Relaxed point defects in Pb2ScNbO6 (R3)

Each is one defect in a periodic cell, named by the atoms that it adds and removes. Nearby atoms may have rearranged, and its site needn't be the most stable one. Unless it was free, the lattice is the bulk crystal's, which may come from another functional.

K in place of one Pb atom (KNb6O36Pb11Sc6, charge +1), loosely relaxed in r2SCAN:
60
Lattice="5.7628 -6.6543 -4.7451 -2.8814 8.3179 -4.7451 5.7628 6.6543 4.7451" pbc="T T T"
Sc 2.854 1.643 -9.356
O 2.148 3.343 -8.278
Nb 2.894 5.065 -6.93
O 4.215 3.952 -6.058
O 4.218 -0.74 -5.987
O 1.253 4.368 -6.002
O 5.929 1.622 -5.87
K 2.91 1.635 -5.769
O 3.115 6.611 -5.846
Pb 0.004 6.703 -5.528
Pb 5.774 6.763 -5.493
Sc 2.951 -1.701 -4.552
Sc 5.7 3.355 -4.604
Sc 2.861 8.363 -4.564
Sc 0.017 3.321 -4.527
O 7.242 -2.923 -3.6
O 4.641 -2.25 -3.552
O 7.339 2.639 -3.559
O -0.276 5.108 -3.588
O 5.379 5.211 -3.59
O 7.304 7.089 -3.572
O 4.753 8.101 -3.599
O 1.518 7.258 -3.467
O -1.27 7.684 -3.497
O 4.382 2.294 -3.431
O 1.558 2.643 -3.389
Pb -0.071 9.905 -3.381
O 2.604 -0.039 -3.344
Pb 5.754 0.16 -3.266
Pb 8.773 4.943 -3.215
Pb 2.851 4.935 -3.133
Pb 5.78 9.977 -2.948
Nb 2.847 1.618 -2.28
Nb 8.615 1.679 -2.234
Nb 5.845 6.62 -2.192
Nb 0.003 6.669 -2.184
Nb 2.838 11.61 -2.226
O 9.984 0.592 -1.298
O 7.059 0.986 -1.285
O 8.863 3.331 -1.262
O 4.189 6.092 -1.28
O 6.014 8.404 -1.305
O 4.231 10.537 -1.268
O 4.244 0.679 -1.155
O 3.188 3.352 -1.182
O 1.327 5.572 -1.211
O 1.393 11.048 -1.153
O 7.056 5.668 -1.094
O 1.394 1.133 -0.97
Pb 5.654 3.204 -0.883
Pb 0.014 3.343 -0.805
Pb 2.852 8.296 -0.759
Sc 2.889 4.963 0.153
O 4.704 4.423 1.142
O 4.31 8.9 1.144
O 5.412 1.83 1.153
O 7.6 3.479 1.228
O 2.624 6.728 1.152
Pb 5.699 6.665 1.514
O 6.109 5.021 3.425

K in place of one Pb atom (KNb6O36Pb11Sc6, atomic moments summing to 0.9 μB), loosely relaxed in r2SCAN:
60
Lattice="5.7628 -6.6543 -4.7451 -2.8814 8.3179 -4.7451 5.7628 6.6543 4.7451" pbc="T T T"
Sc 2.915 1.656 -9.304
Nb 2.906 4.95 -6.941
O 4.201 -0.703 -5.993
O 4.185 4.029 -5.861
O 1.305 4.356 -5.943
O 5.965 1.618 -5.823
Pb 2.881 1.68 -5.456
Pb -0.036 6.58 -5.5
Pb 5.759 6.591 -5.48
Sc 2.885 -1.653 -4.563
Sc -0.012 3.288 -4.577
Sc 5.745 3.345 -4.555
Sc 2.889 8.301 -4.564
O 2.631 0.12 -3.555
O 1.654 2.682 -3.556
O -0.383 5.045 -3.567
O 7.335 7.048 -3.595
O 4.602 7.68 -3.568
O 5.557 -4.91 -3.512
O 7.153 -2.621 -3.538
O 4.473 -2.372 -3.545
O 4.355 2.268 -3.506
O 7.487 2.835 -3.532
O 5.432 5.103 -3.541
O 1.47 7.19 -3.535
O -1.246 7.589 -3.537
K -0.009 10.014 -3.404
Pb 5.775 -0.104 -3.166
Pb 2.83 4.915 -3.19
Pb 5.713 10.091 -3.168
Pb 8.666 5.022 -3.092
Nb 8.685 1.632 -2.187
Nb 2.91 1.66 -2.175
Nb 5.715 6.646 -2.198
Nb 0.007 6.75 -2.194
Nb 2.813 11.615 -2.208
O 1.319 5.59 -1.265
O 7.122 5.607 -1.267
O 6.037 8.332 -1.262
O 5.934 -1.633 -1.217
O 9.984 0.624 -1.188
O 4.224 0.68 -1.16
O 1.337 0.992 -1.214
O 7.088 1.019 -1.242
O 3.047 3.349 -1.194
O 8.869 3.34 -1.237
O 4.226 6.029 -1.158
O 4.242 10.633 -1.24
O 1.37 11.023 -1.116
Pb 5.8 3.318 -0.72
Pb -0.004 3.39 -0.727
Pb 2.87 8.37 -0.716
Sc 2.858 5.006 0.178
O 5.621 1.764 1.194
O 7.227 3.941 1.172
O 4.487 4.305 1.216
O 2.533 6.817 1.154
O 4.368 8.817 1.172
Pb 5.846 6.594 1.591
O 6.019 5.017 3.48

K in place of one Pb atom (KNb13O78Pb25Sc13, charge -1), loosely relaxed in r2SCAN:
130
Lattice="-2.8814 11.645 4.7451 11.5256 -3.3272 4.7451 8.6442 8.3179 -4.7451" pbc="T T T"
Sc 8.643 8.317 -4.578
O 7.258 7.219 -3.526
O 10.288 7.667 -3.528
O 8.383 10.067 -3.529
Nb 5.768 6.665 -2.18
Nb 11.514 6.653 -2.181
Nb 8.652 11.635 -2.181
O 3.11 3.337 -1.204
O 7.101 5.635 -1.2
O 12.874 5.62 -1.227
O 9.987 5.944 -1.226
O 4.191 6.002 -1.228
O 15.723 6.015 -1.207
O 5.917 8.339 -1.223
O 11.736 8.322 -1.201
O 10.028 10.665 -1.227
O 7.092 10.993 -1.204
O 8.864 13.328 -1.226
O 7.097 15.598 -1.206
K 8.644 8.317 -1.027
Pb 5.77 3.33 -0.714
Pb 14.401 8.324 -0.716
Pb 5.761 13.301 -0.715
Sc 2.89 4.996 0.2
Sc 8.645 5.012 0.199
Sc 14.399 4.996 0.198
Sc 5.781 9.971 0.199
Sc 11.509 9.972 0.199
Sc 8.645 14.964 0.199
O 5.49 1.767 1.186
O 11.237 1.772 1.188
O 1.483 3.876 1.177
O 7.253 3.86 1.182
O 13.013 3.862 1.188
O 4.548 4.339 1.197
O 10.309 4.338 1.193
O 16.073 4.339 1.177
O 2.599 6.763 1.187
O 14.138 6.76 1.196
O 4.365 8.867 1.194
O 15.893 8.863 1.186
O 1.679 9.344 1.187
O 13.202 9.343 1.18
O 11.256 11.75 1.191
O 5.478 11.751 1.181
O 13.015 13.838 1.188
O 7.246 13.856 1.196
O 4.547 14.323 1.185
O 10.32 14.33 1.186
O 8.375 16.74 1.177
O 8.374 6.69 1.318
O 10.188 8.899 1.319
O 7.368 9.364 1.321
Pb 2.897 1.671 1.577
Pb 8.646 1.665 1.573
Pb 14.415 1.664 1.581
Pb -0.002 6.65 1.579
Pb 5.801 6.679 1.606
Pb 11.49 6.673 1.606
Pb 17.278 6.662 1.576
Pb 2.883 11.644 1.572
Pb 8.649 11.601 1.607
Pb 14.408 11.644 1.572
Pb 5.766 16.62 1.576
Pb 11.527 16.641 1.578
Nb 8.645 8.318 2.462
Nb 5.771 3.331 2.551
Nb 11.526 3.325 2.556
Nb 2.88 8.319 2.556
Nb 14.402 8.322 2.551
Nb 5.763 13.301 2.551
Nb 11.528 13.31 2.556
O 8.869 0.014 3.531
O 7.103 2.286 3.521
O 12.864 2.285 3.523
O 4.219 2.677 3.534
O 9.968 2.673 3.526
O 5.999 5.008 3.52
O 11.75 4.997 3.531
O 4.215 7.286 3.53
O 15.74 7.303 3.534
O 1.308 7.677 3.52
O 12.831 7.681 3.516
O 3.092 9.991 3.529
O 14.635 9.997 3.522
O 1.341 12.274 3.53
O 7.101 12.261 3.519
O 12.868 12.285 3.527
O 4.191 12.667 3.519
O 9.964 12.668 3.528
O 15.721 12.663 3.527
O 5.971 14.969 3.535
O 11.756 14.988 3.522
O 9.965 7.26 3.583
O 7.068 7.7 3.581
O 8.898 9.989 3.583
Pb 11.53 0.004 4.04
Pb 2.879 4.976 4.034
Pb 14.423 4.999 4.035
Pb 8.658 5.065 4.007
Pb 5.817 9.93 4.007
Pb 0.002 9.978 4.041
Pb 11.454 9.959 4.007
Pb 8.632 14.981 4.035
Pb 14.402 14.977 4.041
Sc 8.645 1.676 4.941
Sc 5.767 6.659 4.944
Sc 11.521 6.656 4.943
Sc 2.892 11.639 4.94
Sc 8.646 11.639 4.945
Sc 14.397 11.64 4.94
O 10.306 1.006 5.936
O 7.442 6.013 5.933
O 11.242 8.429 5.933
O 1.48 10.536 5.937
O 7.247 10.512 5.933
O 14.145 13.414 5.936
O 8.369 3.424 5.954
O 10.144 5.529 5.954
O 5.475 8.413 5.954
O 13.018 10.529 5.955
O 4.543 11.003 5.956
O 10.309 11.012 5.955
Pb 8.646 8.317 6.276
Nb 8.644 4.98 7.298
Nb 5.754 9.988 7.299
Nb 11.535 9.986 7.299
O 8.864 6.654 8.282
O 7.093 8.956 8.281
O 9.972 9.339 8.28
